Relaxed surfaces of Bi2ZnO4 (P4/ncc)

Miller indices refer to the conventional cell with roughly a = 8.6 Å, c = 5.8 Å. A slab's termination, or an adsorbate's site, needn't be the most stable one. Unless it was free, the lattice is the bulk crystal's, which may come from another functional.

A (001) slab (16 Bi, 32 O and 8 Zn atoms), relaxed in r2SCAN:
56
Lattice="8.6626 0 0 0 8.6626 0 0 0 25.3636" pbc="T T F"
Zn 2.166 2.166 7.146
O 2.786 0.319 7.522
O 0.319 1.545 7.522
O 4.012 2.786 7.522
O 1.545 4.012 7.522
Bi 4.716 0.645 8.244
Bi 8.278 3.686 8.244
Bi 3.686 4.716 8.244
Bi 0.645 8.278 8.244
O 5.68 4.675 9.282
O 8.319 5.68 9.282
O 4.675 7.313 9.282
O 7.313 8.319 9.282
Zn 6.497 6.497 9.355
Zn 2.166 2.166 10.064
O 1.175 0.413 10.185
O 3.918 1.175 10.185
O 0.413 3.156 10.185
O 3.156 3.918 10.185
Bi 7.851 0.612 11.188
Bi 5.143 3.719 11.188
Bi 0.612 5.143 11.188
Bi 3.719 7.851 11.188
O 7.405 4.751 12.105
O 4.751 5.589 12.105
O 8.243 7.405 12.105
O 5.589 8.243 12.105
Zn 6.497 6.497 12.301
Zn 2.166 2.166 13.062
O 3.074 0.42 13.259
O 0.42 1.258 13.259
O 3.912 3.074 13.259
O 1.258 3.912 13.259
Bi 4.943 0.812 14.176
Bi 8.051 3.519 14.176
Bi 3.519 4.943 14.176
Bi 0.812 8.051 14.176
O 5.507 4.744 15.178
O 8.25 5.507 15.178
O 4.744 7.487 15.178
O 7.487 8.25 15.178
Zn 6.497 6.497 15.3
Zn 2.166 2.166 16.008
O 1.349 0.344 16.082
O 3.987 1.349 16.082
O 0.344 2.982 16.082
O 2.982 3.987 16.082
Bi 8.017 0.385 17.12
Bi 4.976 3.947 17.12
Bi 0.385 4.976 17.12
Bi 3.947 8.017 17.12
O 7.117 4.65 17.842
O 4.65 5.877 17.842
O 8.344 7.117 17.842
O 5.877 8.344 17.842
Zn 6.497 6.497 18.218

A (001) slab with H added as an adsorbate (16 Bi, 1 H, 32 O and 8 Zn atoms, net moment 1 μB), relaxed in r2SCAN with the first 28 atoms held:
57
Lattice="8.6626 0 0 0 8.6626 0 0 0 25.3636" pbc="T T F"
Zn 2.166 2.166 5.896
O 2.786 0.319 6.272
O 0.319 1.545 6.272
O 4.012 2.786 6.272
O 1.545 4.012 6.272
Bi 4.716 0.645 6.994
Bi 8.278 3.686 6.994
Bi 3.686 4.716 6.994
Bi 0.645 8.278 6.994
O 5.68 4.675 8.032
O 8.319 5.68 8.032
O 4.675 7.313 8.032
O 7.313 8.319 8.032
Zn 6.497 6.497 8.105
Zn 2.166 2.166 8.814
O 1.175 0.413 8.935
O 3.918 1.175 8.935
O 0.413 3.156 8.935
O 3.156 3.918 8.935
Bi 7.851 0.612 9.938
Bi 5.143 3.719 9.938
Bi 0.612 5.143 9.938
Bi 3.719 7.851 9.938
O 7.405 4.751 10.855
O 4.751 5.589 10.855
O 8.243 7.405 10.855
O 5.589 8.243 10.855
Zn 6.497 6.497 11.051
Zn 2.142 2.141 11.803
O 3.073 0.436 11.952
O 0.361 1.273 12.012
O 3.889 3.091 11.987
O 1.247 3.891 12.01
Bi 4.93 0.823 12.918
Bi 8.009 3.528 12.874
Bi 3.477 4.963 12.87
Bi 0.722 8.057 12.972
O 5.481 4.773 13.87
O 8.27 5.521 13.874
O 4.664 7.508 13.918
O 7.42 8.164 13.881
Zn 6.438 6.495 14.003
O 1.127 0.519 14.803
O 3.908 1.354 14.807
Zn 2.145 2.209 14.757
O 2.958 4.028 14.813
O 0.31 3.054 14.902
Bi 7.753 0.928 15.644
Bi 4.969 3.999 15.822
Bi 0.402 5.023 15.785
Bi 3.879 8.039 15.847
O 7.099 4.843 16.484
O 4.607 5.92 16.553
O 5.788 8.418 16.585
O 8.352 7.302 16.701
Zn 6.455 6.639 16.92
H 0.215 7.591 17.454

A (001) slab with Cl added as an adsorbate (16 Bi, 1 Cl, 32 O and 8 Zn atoms, net moment 0.7 μB), relaxed in r2SCAN with the first 28 atoms held:
57
Lattice="8.6626 0 0 0 8.6626 0 0 0 25.3636" pbc="T T F"
Zn 2.166 2.166 5.896
O 2.786 0.319 6.272
O 0.319 1.545 6.272
O 4.012 2.786 6.272
O 1.545 4.012 6.272
Bi 4.716 0.645 6.994
Bi 8.278 3.686 6.994
Bi 3.686 4.716 6.994
Bi 0.645 8.278 6.994
O 5.68 4.675 8.032
O 8.319 5.68 8.032
O 4.675 7.313 8.032
O 7.313 8.319 8.032
Zn 6.497 6.497 8.105
Zn 2.166 2.166 8.814
O 1.175 0.413 8.935
O 3.918 1.175 8.935
O 0.413 3.156 8.935
O 3.156 3.918 8.935
Bi 7.851 0.612 9.938
Bi 5.143 3.719 9.938
Bi 0.612 5.143 9.938
Bi 3.719 7.851 9.938
O 7.405 4.751 10.855
O 4.751 5.589 10.855
O 8.243 7.405 10.855
O 5.589 8.243 10.855
Zn 6.497 6.497 11.051
Zn 2.166 2.165 11.887
O 3.092 0.428 11.987
O 0.428 1.24 11.987
O 3.903 3.092 11.99
O 1.24 3.903 11.99
Bi 4.96 0.808 12.93
Bi 8.034 3.52 12.928
Bi 3.519 4.96 12.931
Bi 0.808 8.033 12.927
O 5.478 4.748 13.939
O 8.244 5.479 13.938
O 4.748 7.513 13.937
O 7.512 8.243 13.936
Zn 6.496 6.495 14.061
O 1.379 0.298 14.814
O 4.03 1.379 14.817
O 0.297 2.948 14.815
O 2.948 4.031 14.817
Zn 2.164 2.164 15.086
Bi 8.098 0.384 15.898
Bi 4.896 3.945 15.901
Bi 0.382 4.895 15.9
Bi 3.944 8.096 15.899
O 7.065 4.657 16.576
O 4.655 5.924 16.575
O 8.334 7.066 16.577
O 5.923 8.335 16.576
Zn 6.494 6.497 16.904
Cl 2.149 2.151 17.426
